Relaxed structures from a DFT study of C on N's site next to a vacancy of N in BN (F-43m)

They can include metastable forms and reference structures, such as a clean host or a free molecule. Learned potentials proposed many of the starting structures, and made any amorphous part.

A periodic cell (B128CN126), relaxed in DD-r2SCAN (22.4% exact exchange):
255
Lattice="-7.1836 7.1836 7.1836 7.1836 -7.1836 7.1836 7.1836 7.1836 -7.1836" pbc="T T T"
B 7.183 7.181 -7.182
N 8.079 6.285 -6.284
B 7.18 5.385 -5.386
B 5.385 7.185 -5.386
N 8.079 4.502 -4.475
N 6.281 6.289 -4.487
N 4.488 8.083 -4.489
B 5.386 5.389 -3.592
B 8.974 5.39 -3.59
B 3.589 7.185 -3.59
B 7.181 7.184 -3.59
N 2.692 4.489 -2.693
N 6.285 4.486 -2.695
N 4.488 6.285 -2.692
B 3.59 1.795 -1.797
B 10.784 1.801 -1.788
B 1.796 3.592 -1.795
B 5.388 3.59 -1.798
B 8.986 3.595 -1.795
B 3.592 5.387 -1.796
B 7.183 5.387 -1.798
B 5.386 7.183 -1.794
B 3.589 8.983 -1.794
B 1.795 10.773 -1.787
N 0.898 0.898 -0.897
N 11.672 0.899 -0.897
N 2.693 2.693 -0.897
N 6.289 2.691 -0.903
N 9.878 2.694 -0.898
N 0.898 4.493 -0.893
N 4.491 4.487 -0.899
N 8.082 4.486 -0.901
N 2.694 6.283 -0.896
N 6.286 6.284 -0.898
N 4.488 8.079 -0.894
N 2.704 9.873 -0.906
B 7.183 0 0.001
B 10.773 0.002 0.002
B 1.795 1.794 0.001
B 5.389 1.794 -0.002
B 8.979 1.796 0.002
B 0.001 3.593 0.003
B 3.593 3.589 -0.002
B 7.185 3.589 -0.001
B 1.802 5.387 -0.003
B 5.391 5.384 -0.001
B 0.002 7.196 -0.002
B 3.597 7.176 0.002
B 7.183 7.183 0
B 1.786 8.977 0.002
B 5.383 8.979 0.003
B -0.005 10.772 0.004
B 3.582 10.773 0.003
B 1.795 12.563 0.003
N 4.492 -0.896 0.898
N 8.079 -0.897 0.898
N 11.666 -0.892 0.898
N -0.899 0.899 0.899
N 2.694 0.897 0.897
N 6.286 0.898 0.897
N 9.875 0.9 0.899
N 0.898 2.694 0.899
N 4.49 2.692 0.896
N 8.082 2.693 0.898
N -0.895 4.495 0.902
N 2.694 4.49 0.899
N 6.288 4.486 0.897
N 0.898 6.302 0.915
N 4.494 6.279 0.899
N 8.081 6.284 0.897
N 2.696 8.064 0.915
N 6.285 8.08 0.899
C 0.904 9.859 0.917
N 4.485 9.873 0.903
B -0.104 9.07 1.705
B 7.18 -1.797 1.796
B 10.77 -1.792 1.796
B 1.794 -0.004 1.796
B 5.386 -0.001 1.795
B 8.977 0.001 1.798
B -0.001 1.795 1.797
B 3.591 1.793 1.795
B 7.183 1.795 1.797
B 10.774 1.798 1.799
B -1.794 3.594 1.798
B 1.795 3.59 1.796
B 5.389 3.589 1.795
B 8.979 3.592 1.798
B 0.003 5.391 1.799
B 3.601 5.38 1.791
B 7.185 5.385 1.797
B 1.849 7.138 1.762
B 5.391 7.181 1.798
B 3.588 8.974 1.802
B 1.786 10.774 1.798
N 4.488 -2.697 2.697
N 11.667 -2.691 2.695
N 2.693 -0.897 2.695
N 6.284 -0.899 2.693
N 9.874 -0.897 2.694
N 0.896 0.898 2.694
N 4.488 0.897 2.693
N 8.08 0.898 2.694
N -0.897 2.695 2.694
N 2.691 2.694 2.692
N 6.284 2.693 2.694
N 9.877 2.695 2.695
N -2.69 4.494 2.694
N 0.898 4.492 2.694
N 4.489 4.489 2.693
N 8.081 4.489 2.694
N -0.883 6.302 2.693
N 2.688 6.29 2.698
N 6.287 6.284 2.694
N 4.493 8.078 2.698
N -0.912 9.87 2.703
N 2.696 9.861 2.712
B 3.597 -3.593 3.6
B 7.183 -3.592 3.593
B 10.773 -3.591 3.592
B 5.386 -1.797 3.593
B 8.977 -1.797 3.591
B 3.589 -0.001 3.591
B 7.181 -0.001 3.592
B -1.797 1.797 3.593
B 1.793 1.795 3.591
B 5.385 1.794 3.591
B 8.977 1.797 3.596
B -3.592 3.593 3.595
B -0.001 3.591 3.592
B 3.589 3.59 3.59
B 7.183 3.59 3.595
B -1.797 5.388 3.597
B 1.795 5.385 3.591
B 5.39 5.386 3.593
B -0.015 7.157 3.619
B 3.598 7.184 3.592
B -1.803 8.98 3.59
B 1.849 9.014 3.638
B 0.002 10.778 3.58
N 4.494 -4.491 4.497
N 8.081 -4.489 4.492
N 2.694 -2.695 4.493
N 6.286 -2.694 4.492
N 0.896 -0.894 4.495
N 4.488 -0.899 4.491
N 8.08 -0.902 4.487
N -0.9 0.899 4.492
N 2.69 0.898 4.489
N 6.281 0.896 4.487
N 9.876 0.897 4.489
N -2.691 2.695 4.488
N 0.896 2.695 4.49
N 4.482 2.694 4.485
N 8.08 2.693 4.491
N -4.489 4.491 4.489
N -0.897 4.492 4.489
N 2.69 4.492 4.488
N 6.283 4.49 4.488
N -2.692 6.287 4.488
N 0.901 6.296 4.48
N 4.488 6.286 4.49
N -4.491 8.082 4.49
N -0.883 8.083 4.474
N 2.689 8.078 4.486
N -2.696 9.875 4.491
N 0.898 9.86 4.473
B 7.185 -5.388 5.39
B 5.391 -3.591 5.392
B 3.592 -1.795 5.389
B 7.183 -1.794 5.389
B 1.793 0.001 5.389
B 5.386 0.001 5.387
B 8.974 -0.001 5.385
B -0.003 1.796 5.389
B 3.587 1.797 5.384
B 7.18 1.795 5.391
B -1.799 3.591 5.39
B 1.793 3.592 5.386
B 5.383 3.59 5.384
B -3.594 5.386 5.39
B -0.005 5.385 5.391
B 3.59 5.388 5.388
B 7.186 5.387 5.389
B -5.388 7.182 5.389
B -1.797 7.179 5.388
B 1.795 7.185 5.391
B 5.39 7.183 5.39
B 0.003 8.977 5.384
N 6.287 -4.488 6.29
N 4.491 -2.693 6.289
N 2.692 -0.898 6.287
N 6.285 -0.897 6.29
N 0.896 0.899 6.287
N 4.483 0.897 6.284
N 8.079 0.883 6.273
N -0.901 2.694 6.287
N 2.69 2.695 6.284
N 6.267 2.694 6.272
N -2.693 4.49 6.286
N 0.896 4.492 6.284
N 4.484 4.492 6.284
N 8.079 4.498 6.278
N -4.489 6.287 6.285
N -0.897 6.287 6.283
N 2.69 6.288 6.284
N 6.283 6.288 6.286
N -2.691 8.081 6.282
N 0.898 8.081 6.284
B 5.389 -5.387 7.187
B 3.593 -3.59 7.187
B 1.796 -1.796 7.184
B 5.388 -1.793 7.186
B 3.589 0.001 7.184
B 1.793 1.797 7.183
B 5.375 1.805 7.169
B -0.004 3.591 7.184
B 3.587 3.596 7.18
B -1.799 5.386 7.184
B 1.793 5.389 7.184
B 5.383 5.392 7.186
B -3.592 7.181 7.183
N 4.49 -4.488 8.083
N 2.694 -2.694 8.083
N 4.488 -0.899 8.084
N 2.691 0.899 8.081
N 6.272 0.889 8.09
N 0.896 2.695 8.081
N 4.483 2.697 8.079
N -4.48 4.498 8.087
N -0.901 4.489 8.082
N 2.69 4.492 8.08
N 6.267 4.504 8.082
B 3.591 -1.795 8.981
B 1.795 0 8.98
B 5.38 0.002 8.98
B -0.001 1.796 8.98
B 3.588 1.798 8.978
B -1.801 3.589 8.981
B 1.793 3.593 8.979
B 5.375 3.607 8.971
B -3.594 5.386 8.977
N 2.693 -0.898 9.878
N 0.897 0.899 9.877
N 4.485 0.898 9.878
N -0.899 2.693 9.879
N 2.692 2.695 9.877
N 0.896 4.489 9.877
B 1.796 -1.797 10.778
B 0.002 -0.001 10.777
B 3.588 0.001 10.775
B -1.793 1.794 10.778
B 1.795 1.796 10.776
N 0.898 -0.896 11.672
N -0.897 0.898 11.675

A periodic cell (B128CN126, charge +1, net moment 1 μB), relaxed in r2SCAN:
255
Lattice="-7.2192 7.2192 7.2192 7.2192 -7.2192 7.2192 7.2192 7.2192 -7.2192" pbc="T T T"
B 7.218 7.218 -7.218
N 8.118 6.316 -6.315
B 7.214 5.417 -5.414
N 8.12 4.526 -4.497
N 6.312 6.32 -4.511
B 5.413 5.417 -3.613
B 7.217 7.22 -3.61
B 5.412 9.023 -3.608
B 3.604 10.826 -3.604
N 6.319 4.506 -2.712
N 4.512 6.315 -2.709
N 4.512 9.924 -2.708
N 2.704 11.729 -2.705
B 7.226 1.799 -1.8
B 10.854 1.823 -1.781
B 1.807 3.606 -1.808
B 5.417 3.605 -1.811
B 9.042 3.632 -1.787
B 3.615 5.408 -1.813
B 7.221 5.415 -1.809
B 5.417 7.216 -1.808
B 3.606 9.025 -1.805
B 1.801 10.824 -1.796
N 0.902 0.902 -0.901
N 8.121 0.903 -0.903
N 11.731 0.906 -0.9
N 2.708 2.704 -0.904
N 6.323 2.701 -0.911
N 9.931 2.712 -0.898
N 0.905 4.514 -0.9
N 4.517 4.505 -0.907
N 8.124 4.51 -0.904
N 2.713 6.31 -0.907
N 6.319 6.312 -0.905
N 4.515 8.117 -0.903
N 2.715 9.918 -0.909
B 7.216 -0.001 0.007
B 10.824 0.005 0.003
B 1.805 1.801 0
B 5.417 1.801 -0.001
B 9.025 1.808 0.008
B 0.004 3.61 0.004
B 3.616 3.6 -0.008
B 7.223 3.606 0
B 1.822 5.397 -0.022
B 5.425 5.405 -0.007
B 3.635 7.202 -0.017
B 1.794 9.018 -0.006
B 5.412 9.02 0.004
B 3.598 10.824 0.006
B 1.801 12.626 0.005
N 4.512 -0.902 0.905
N 8.117 -0.901 0.902
N 11.721 -0.895 0.9
N -0.904 0.904 0.904
N 2.706 0.901 0.902
N 6.317 0.902 0.902
N 9.924 0.906 0.903
N 0.904 2.708 0.903
N 4.515 2.703 0.898
N 8.123 2.707 0.902
N -0.896 4.521 0.909
N 2.712 4.508 0.898
N 6.321 4.506 0.899
N 0.906 6.333 0.917
N 4.523 6.305 0.898
N 2.72 8.1 0.91
N 6.317 8.119 0.904
C 0.919 9.897 0.932
N 4.506 9.919 0.91
B 1.943 7.094 1.674
B -0.163 9.172 1.657
B 3.606 -1.804 1.805
B 7.215 -1.806 1.807
B 10.82 -1.797 1.802
B 1.802 -0.003 1.805
B 5.412 -0.001 1.806
B 9.02 0.002 1.807
B 12.63 0.003 1.806
B 0 1.803 1.806
B 3.609 1.801 1.803
B 7.219 1.804 1.807
B 10.828 1.807 1.809
B -1.802 3.611 1.809
B 1.806 3.602 1.802
B 5.42 3.603 1.801
B 9.024 3.61 1.809
B 0.007 5.41 1.811
B 3.635 5.391 1.787
B 7.222 5.411 1.805
B 5.425 7.214 1.805
B 3.619 9.016 1.814
B 1.794 10.836 1.811
N 4.515 -2.706 2.713
N 8.119 -2.708 2.706
N 11.721 -2.703 2.706
N 2.706 -0.901 2.71
N 6.315 -0.902 2.707
N 9.922 -0.9 2.706
N 0.9 0.903 2.707
N 4.51 0.902 2.706
N 8.119 0.903 2.707
N 11.729 0.904 2.708
N -0.902 2.708 2.708
N 2.705 2.707 2.704
N 6.315 2.706 2.706
N 9.925 2.708 2.709
N -2.707 4.514 2.71
N 0.902 4.513 2.707
N 4.512 4.51 2.704
N 8.121 4.511 2.708
N -0.893 6.33 2.709
N 2.7 6.325 2.705
N 6.318 6.315 2.707
N 4.518 8.118 2.711
N -0.921 9.92 2.712
N 2.72 9.919 2.729
B 3.635 -3.592 3.628
B 7.22 -3.608 3.612
B 1.8 -1.796 3.612
B 5.417 -1.801 3.613
B 9.021 -1.805 3.607
B 3.607 0.001 3.609
B 7.217 0 3.609
B 10.826 0.001 3.609
B 1.801 1.803 3.608
B 5.41 1.804 3.607
B 9.021 1.805 3.613
B -0.003 3.603 3.611
B 3.605 3.607 3.605
B 7.218 3.609 3.612
B -1.826 5.396 3.626
B 1.799 5.405 3.603
B 5.417 5.414 3.608
B 9.021 5.412 3.613
B 3.623 7.225 3.604
B -1.823 9.024 3.602
B 0.002 10.839 3.593
B -0.118 7.103 3.726
B 1.943 9.155 3.736
N 4.523 -4.507 4.524
N 8.122 -4.512 4.514
N 2.713 -2.703 4.519
N 6.319 -2.704 4.517
N 9.926 -2.71 4.51
N 0.902 -0.898 4.516
N 4.512 -0.9 4.515
N 8.121 -0.906 4.508
N -0.904 0.903 4.512
N 2.703 0.904 4.51
N 6.312 0.902 4.509
N 9.925 0.9 4.511
N 0.898 2.708 4.511
N 4.502 2.71 4.505
N 8.118 2.706 4.514
N -0.907 4.51 4.515
N 2.699 4.519 4.505
N 6.312 4.514 4.509
N -2.712 6.314 4.515
N 0.899 6.328 4.501
N 4.506 6.322 4.508
N -0.893 8.12 4.5
N 2.7 8.124 4.504
N -2.709 9.921 4.51
N 0.906 9.913 4.496
B 7.222 -5.414 5.418
B 5.425 -3.603 5.424
B 3.615 -1.796 5.421
B 7.221 -1.8 5.414
B 1.802 0.003 5.415
B 5.413 0.004 5.412
B 9.019 -0.002 5.406
B -0.004 1.803 5.416
B 3.6 1.808 5.407
B 7.214 1.805 5.413
B -1.814 3.602 5.422
B 1.799 3.609 5.411
B 5.405 3.611 5.406
B -3.62 5.407 5.422
B -0.018 5.395 5.434
B 3.605 5.418 5.411
B 7.218 5.413 5.416
B -5.417 7.216 5.417
B -1.826 7.204 5.433
B 1.799 7.226 5.424
B 5.417 7.221 5.415
B -3.613 9.021 5.412
N 6.321 -4.508 6.323
N 4.517 -2.702 6.324
N 2.707 -0.9 6.32
N 6.319 -0.897 6.323
N 0.9 0.904 6.318
N 4.502 0.904 6.313
N 8.12 0.888 6.303
N -0.907 2.705 6.32
N 2.699 2.711 6.312
N 6.295 2.709 6.303
N -2.711 4.508 6.321
N 0.897 4.513 6.316
N 4.502 4.518 6.311
N 8.117 4.514 6.315
N -4.515 6.315 6.319
N -0.907 6.314 6.319
N 2.699 6.324 6.31
N 6.312 6.32 6.315
N -2.707 8.119 6.315
B 5.42 -5.41 7.226
B 3.616 -3.602 7.229
B 1.807 -1.801 7.223
B 5.417 -1.798 7.224
B 0.001 -0.002 7.218
B 3.604 0.003 7.22
B 7.221 0.017 7.209
B 1.799 1.807 7.217
B 5.386 1.82 7.192
B -0.007 3.606 7.224
B 3.597 3.618 7.211
B 7.202 3.609 7.22
B -1.814 5.408 7.227
B 1.799 5.418 7.22
B 5.405 5.423 7.218
B -3.615 7.214 7.223
N 4.515 -4.507 8.126
N 2.708 -2.705 8.125
N 0.902 -0.904 8.122
N 4.511 -0.9 8.127
N 2.703 0.905 8.121
N 6.298 0.898 8.128
N 0.899 2.708 8.121
N 4.498 2.714 8.115
N -4.504 4.519 8.13
N -0.907 4.509 8.124
N 2.699 4.517 8.118
N 6.295 4.527 8.12
B 3.606 -1.802 9.027
B 1.802 0.001 9.025
B 5.396 0.008 9.024
B 0 1.804 9.025
B 3.598 1.809 9.02
B -1.807 3.606 9.028
B 1.799 3.612 9.022
B 5.386 3.637 9.009
N 2.705 -0.902 9.928
N 0.901 0.902 9.927
N 4.504 0.903 9.927
N -0.902 2.706 9.93
N 2.703 2.708 9.925
B 0.002 -0.001 10.83
B 3.599 -0.001 10.83
B -1.795 1.805 10.834
B 1.802 1.805 10.829
B 3.604 3.61 10.826
N 0.901 -0.902 11.731
N -0.901 0.903 11.734
N 2.705 0.901 11.732

A periodic cell (B128CN126), relaxed in r2SCAN:
255
Lattice="-7.2192 7.2192 7.2192 7.2192 -7.2192 7.2192 7.2192 7.2192 -7.2192" pbc="T T T"
B 7.219 7.216 -7.217
N 8.119 6.316 -6.316
B 7.216 5.412 -5.413
B 5.411 7.221 -5.412
N 8.119 4.525 -4.497
N 6.312 6.32 -4.509
N 4.51 8.124 -4.511
B 5.413 5.416 -3.61
B 9.018 5.417 -3.609
B 3.607 7.221 -3.608
B 7.216 7.22 -3.608
N 2.706 4.511 -2.707
N 6.317 4.508 -2.708
N 4.51 6.316 -2.706
B 3.608 1.804 -1.806
B 10.838 1.81 -1.796
B 1.805 3.61 -1.804
B 5.415 3.608 -1.807
B 9.031 3.613 -1.803
B 3.61 5.413 -1.805
B 7.218 5.414 -1.807
B 5.412 7.219 -1.803
B 3.607 9.028 -1.803
B 1.804 10.827 -1.796
N 0.902 0.902 -0.901
N 11.73 0.904 -0.901
N 2.707 2.707 -0.902
N 6.32 2.704 -0.908
N 9.927 2.707 -0.902
N 0.903 4.515 -0.898
N 4.513 4.509 -0.903
N 8.122 4.508 -0.905
N 2.707 6.314 -0.901
N 6.317 6.315 -0.902
N 4.511 8.119 -0.899
N 2.717 9.922 -0.91
B 7.218 0 0.001
B 10.826 0.002 0.003
B 1.805 1.803 0
B 5.416 1.803 -0.002
B 9.024 1.805 0.003
B 0.002 3.611 0.003
B 3.611 3.607 -0.002
B 7.221 3.607 -0.001
B 1.812 5.413 -0.004
B 5.418 5.41 -0.001
B 0.002 7.231 -0.002
B 3.615 7.211 0.002
B 7.218 7.218 0
B 1.794 9.023 0.003
B 5.41 9.023 0.003
B -0.004 10.824 0.005
B 3.6 10.826 0.003
B 1.804 12.626 0.003
N 4.514 -0.9 0.902
N 8.119 -0.902 0.902
N 11.724 -0.897 0.903
N -0.904 0.903 0.904
N 2.707 0.902 0.901
N 6.317 0.903 0.901
N 9.924 0.905 0.903
N 0.903 2.708 0.903
N 4.513 2.706 0.9
N 8.122 2.707 0.902
N -0.899 4.518 0.906
N 2.708 4.512 0.903
N 6.319 4.508 0.901
N 0.903 6.333 0.92
N 4.517 6.31 0.903
N 8.121 6.315 0.902
N 2.71 8.104 0.919
N 6.316 8.12 0.904
C 0.908 9.908 0.922
N 4.507 9.922 0.907
B -0.103 9.117 1.712
B 7.216 -1.806 1.805
B 10.824 -1.8 1.805
B 1.803 -0.004 1.804
B 5.413 -0.001 1.804
B 9.021 0.001 1.807
B -0.001 1.804 1.806
B 3.609 1.802 1.803
B 7.219 1.804 1.806
B 10.828 1.807 1.808
B -1.803 3.612 1.807
B 1.804 3.607 1.805
B 5.416 3.606 1.804
B 9.024 3.61 1.807
B 0.004 5.418 1.808
B 3.619 5.406 1.8
B 7.221 5.412 1.806
B 1.86 7.172 1.769
B 5.418 7.217 1.807
B 3.606 9.018 1.811
B 1.794 10.826 1.806
N 4.511 -2.71 2.71
N 11.725 -2.705 2.709
N 2.706 -0.902 2.709
N 6.314 -0.904 2.706
N 9.923 -0.901 2.708
N 0.9 0.902 2.708
N 4.51 0.902 2.706
N 8.12 0.902 2.708
N -0.902 2.709 2.707
N 2.705 2.707 2.705
N 6.316 2.706 2.707
N 9.926 2.709 2.708
N -2.704 4.516 2.708
N 0.903 4.514 2.708
N 4.511 4.511 2.706
N 8.122 4.511 2.708
N -0.887 6.333 2.706
N 2.702 6.322 2.711
N 6.318 6.315 2.708
N 4.515 8.118 2.712
N -0.916 9.919 2.716
N 2.71 9.91 2.725
B 3.615 -3.611 3.618
B 7.218 -3.61 3.611
B 10.826 -3.609 3.609
B 5.412 -1.806 3.61
B 9.021 -1.805 3.609
B 3.607 -0.001 3.608
B 7.216 -0.001 3.609
B -1.806 1.806 3.611
B 1.802 1.803 3.609
B 5.411 1.803 3.608
B 9.022 1.806 3.614
B -3.61 3.611 3.613
B -0.001 3.609 3.61
B 3.607 3.607 3.608
B 7.219 3.608 3.613
B -1.806 5.414 3.615
B 1.804 5.412 3.609
B 5.416 5.413 3.611
B -0.018 7.19 3.639
B 3.616 7.219 3.61
B -1.812 9.025 3.607
B 0.002 10.831 3.598
B 1.86 9.06 3.657
N 4.517 -4.513 4.519
N 8.121 -4.511 4.514
N 2.707 -2.708 4.515
N 6.317 -2.707 4.515
N 0.901 -0.899 4.517
N 4.51 -0.904 4.513
N 8.12 -0.907 4.509
N -0.905 0.903 4.514
N 2.704 0.902 4.511
N 6.312 0.9 4.509
N 9.925 0.901 4.512
N -2.705 2.708 4.51
N 0.9 2.708 4.512
N 4.505 2.707 4.507
N 8.119 2.706 4.514
N -4.511 4.513 4.511
N -0.902 4.515 4.511
N 2.704 4.514 4.51
N 6.314 4.512 4.51
N -2.705 6.319 4.511
N 0.905 6.327 4.502
N 4.51 6.317 4.512
N -4.513 8.122 4.512
N -0.887 8.123 4.496
N 2.702 8.118 4.508
N -2.709 9.924 4.513
N 0.903 9.909 4.496
B 7.221 -5.415 5.417
B 5.418 -3.608 5.419
B 3.61 -1.804 5.416
B 7.218 -1.802 5.415
B 1.802 0.001 5.415
B 5.413 0 5.413
B 9.018 -0.001 5.412
B -0.003 1.805 5.416
B 3.604 1.805 5.41
B 7.216 1.803 5.417
B -1.809 3.609 5.417
B 1.802 3.61 5.413
B 5.41 3.607 5.411
B -3.612 5.412 5.417
B -0.005 5.411 5.418
B 3.608 5.415 5.415
B 7.222 5.413 5.416
B -5.415 7.218 5.415
B -1.807 7.214 5.415
B 1.804 7.22 5.417
B 5.416 7.218 5.416
B 0.004 9.021 5.411
N 6.319 -4.51 6.321
N 4.513 -2.706 6.32
N 2.706 -0.903 6.318
N 6.317 -0.901 6.321
N 0.9 0.903 6.318
N 4.506 0.901 6.314
N 8.119 0.888 6.305
N -0.905 2.707 6.318
N 2.703 2.709 6.315
N 6.298 2.707 6.303
N -2.707 4.512 6.317
N 0.9 4.514 6.315
N 4.506 4.515 6.315
N 8.12 4.52 6.309
N -4.511 6.318 6.316
N -0.902 6.318 6.315
N 2.704 6.319 6.315
N 6.314 6.319 6.317
N -2.704 8.122 6.313
N 0.903 8.122 6.315
B 5.416 -5.413 7.223
B 3.611 -3.607 7.223
B 1.805 -1.805 7.219
B 5.415 -1.802 7.221
B 3.607 0.001 7.219
B 1.802 1.806 7.219
B 5.402 1.814 7.204
B -0.004 3.609 7.22
B 3.604 3.613 7.216
B -1.809 5.413 7.22
B 1.802 5.416 7.22
B 5.41 5.418 7.222
B -3.61 7.216 7.218
N 4.513 -4.51 8.124
N 2.707 -2.707 8.123
N 4.51 -0.903 8.124
N 2.705 0.903 8.121
N 6.303 0.894 8.13
N 0.9 2.708 8.121
N 4.505 2.711 8.118
N -4.502 4.52 8.126
N -0.905 4.511 8.122
N 2.703 4.514 8.12
N 6.298 4.526 8.122
B 3.608 -1.804 9.025
B 1.804 0 9.024
B 5.407 0.003 9.024
B -0.001 1.804 9.025
B 3.605 1.807 9.022
B -1.81 3.606 9.025
B 1.802 3.611 9.023
B 5.402 3.625 9.015
B -3.612 5.413 9.021
N 2.706 -0.902 9.926
N 0.902 0.903 9.926
N 4.508 0.902 9.927
N -0.903 2.706 9.928
N 2.705 2.708 9.926
N 0.9 4.511 9.926
B 1.805 -1.805 10.831
B 0.002 -0.001 10.83
B 3.606 0.001 10.828
B -1.801 1.803 10.832
B 1.804 1.805 10.829
N 0.902 -0.9 11.729
N -0.901 0.902 11.733
